Relaxed crystal structures

Ba3B6O11F2 (P21), relaxed in r2SCAN:
{"group": "P2_1", "cell": {"a": 6.572, "b": 8.522, "c": 9.696, "beta": 101.28}, "sites": [["Ba", "2a", 0.0053, 0, 0.2398], ["Ba", "2a", 0.4362, 0.1536, 0.965], ["Ba", "2a", 0.4384, 0.6467, 0.4578], ["B", "2a", 0.0052, 0.3204, 0.4525], ["B", "2a", 0.0792, 0.6274, 0.1358], ["B", "2a", 0.0821, 0.8528, 0.9337], ["B", "2a", 0.0915, 0.096, 0.6349], ["B", "2a", 0.289, 0.3819, 0.2027], ["B", "2a", 0.309, 0.8597, 0.7335], ["O", "2a", 0.0069, 0.6761, 0.2649], ["O", "2a", 0.0538, 0.4767, 0.4484], ["O", "2a", 0.0578, 0.022, 0.9584], ["O", "2a", 0.1164, 0.2918, 0.1584], ["O", "2a", 0.1212, 0.773, 0.0692], ["O", "2a", 0.1415, 0.2209, 0.5351], ["O", "2a", 0.1765, 0.7614, 0.6236], ["O", "2a", 0.2618, 0.8215, 0.8687], ["O", "2a", 0.2842, 0.5415, 0.1863], ["O", "2a", 0.2876, 0.0242, 0.6959], ["O", "2a", 0.4704, 0.3071, 0.2637], ["F", "2a", 0.3585, 0.4358, 0.8872], ["F", "2a", 0.3675, 0.9331, 0.3863]]}

Lu2ReO4F5 (C2/c), relaxed in r2SCAN:
{"group": "C2/c", "cell": {"a": 11.186, "b": 11.184, "c": 14.112, "beta": 117.42}, "sites": [["Lu", "8f", 0.2853, 0.5649, 0.0304], ["Lu", "8f", 0.0469, 0.2689, -0.0268], ["Re", "8f", 0.2915, 0.3928, 0.2528], ["O", "8f", 0.3531, 0.5107, 0.2089], ["O", "8f", 0.1446, 0.3449, 0.1463], ["O", "8f", 0.4024, 0.2736, 0.2924], ["O", "8f", 0.26, 0.4356, 0.3567], ["F", "4c", 0.25, 0.25, 0], ["F", "4d", 0.25, 0.25, 0.5], ["F", "8f", 0.1228, 0.4419, 0.9488], ["F", "8f", 0.8733, 0.3792, -0.0713], ["F", "8f", 0.9748, 0.1552, 0.0588], ["F", "8f", 0.424, 0.417, 1.0656]]}

Lu8Os3O12F24 (P-4m2), relaxed in r2SCAN:
{"group": "P-4m2", "cell": {"a": 8.213, "c": 11.558}, "sites": [["Lu", "4j", 0.2511, 0, 0.3745], ["Lu", "4k", 0.2493, 0.5, 0.8739], ["Os", "1a", 0, 0, 0], ["Os", "2g", 0, 0.5, 0.2497], ["O", "4j", 0.1682, 0, 0.085], ["O", "4k", 0.1683, 0.5, 0.3345], ["O", "4j", 0.3307, 0, 0.8351], ["F", "2e", 0, 0, 0.3211], ["F", "4h", 0.3218, 0.3218, 0], ["F", "2f", 0.5, 0.5, 0.8236], ["F", "4i", 0.1768, 0.1768, 0.5], ["F", "2g", 0, 0.5, 0.5694], ["F", "2g", 0, 0.5, 0.927], ["F", "8l", 0.3254, 0.1854, 0.2558]]}

HfOF2 (R-3m), relaxed in r2SCAN:
{"group": "R-3m", "cell": {"a": 10.42, "c": 24.269}, "sites": [["Hf", "18h", 0.88, 0.12, 0.0715], ["Hf", "18h", 0.1195, 0.8805, 0.1781], ["O", "18h", 0.9037, 0.0963, 0.16], ["O", "18h", 0.1013, 0.8987, 0.0905], ["F", "18f", 0.2332, 0, 0], ["F", "18g", 0.7528, 0, 0.5], ["F", "36i", 0.4222, 0.3332, 0.0847]]}

BaWO2F4 (Cm), relaxed in r2SCAN:
{"group": "Cm", "cell": {"a": 6.482, "b": 7.336, "c": 5.135, "beta": 101.67}, "sites": [["Ba", "2a", 0, 0, 0], ["W", "2a", 0.4977, 0, 0.5186], ["O", "4b", 0.5749, 0.1816, 0.7335], ["F", "4b", 0.3834, 0.1711, 0.2075], ["F", "2a", 0.2053, 0, 0.5411], ["F", "2a", 0.7498, 0, 0.3794]]}

CsWO2F3 (Imma), relaxed in r2SCAN:
{"group": "Imma", "cell": {"a": 6.39, "b": 5.641, "c": 14.404}, "sites": [["Cs", "4e", 0, 0.25, 0.6265], ["W", "4e", 0, 0.25, 0.1136], ["O", "8h", 0, 0.0136, 0.1886], ["F", "8i", 0.2888, 0.25, 0.0815], ["F", "4a", 0, 0, 0]]}

Lu2WO3F6 (P3c1), relaxed in r2SCAN:
{"group": "P3c1", "cell": {"a": 5.741, "c": 14.409}, "sites": [["W", "2a", 0, 0, 0], ["Lu", "2b", "1/3", "2/3", 0.1417], ["Lu", "2c", "2/3", "1/3", 0.3205], ["O", "6d", 0.2032, 0.3113, 0.5553], ["F", "6d", 0.5573, 0.0012, 0.2321], ["F", "6d", 0.8895, 0.6983, 0.9007]]}

BaTeO2F4 (Cm), relaxed in r2SCAN:
{"group": "Cm", "cell": {"a": 6.619, "b": 7.346, "c": 5.086, "beta": 103.22}, "sites": [["Ba", "2a", 0, 0, 0], ["Te", "2a", 0.5137, 0, 0.5555], ["O", "4b", 0.6051, 0.1864, 0.7836], ["F", "4b", 0.4088, 0.1657, 0.2592], ["F", "2a", 0.2259, 0, 0.5683], ["F", "2a", 0.7632, 0, 0.4183]]}

CsWO2F3 (Ima2), relaxed in r2SCAN:
{"group": "Ima2", "cell": {"a": 5.691, "b": 14.586, "c": 6.139}, "sites": [["Cs", "4b", 0.25, 0.1378, 0], ["W", "4b", 0.25, 0.6062, 0.0188], ["O", "8c", 0.0153, 0.6761, 0.9608], ["F", "4a", 0, 0, 0.6152], ["F", "4b", 0.25, 0.5355, 0.7603], ["F", "4b", 0.25, 0.6184, 0.3268]]}
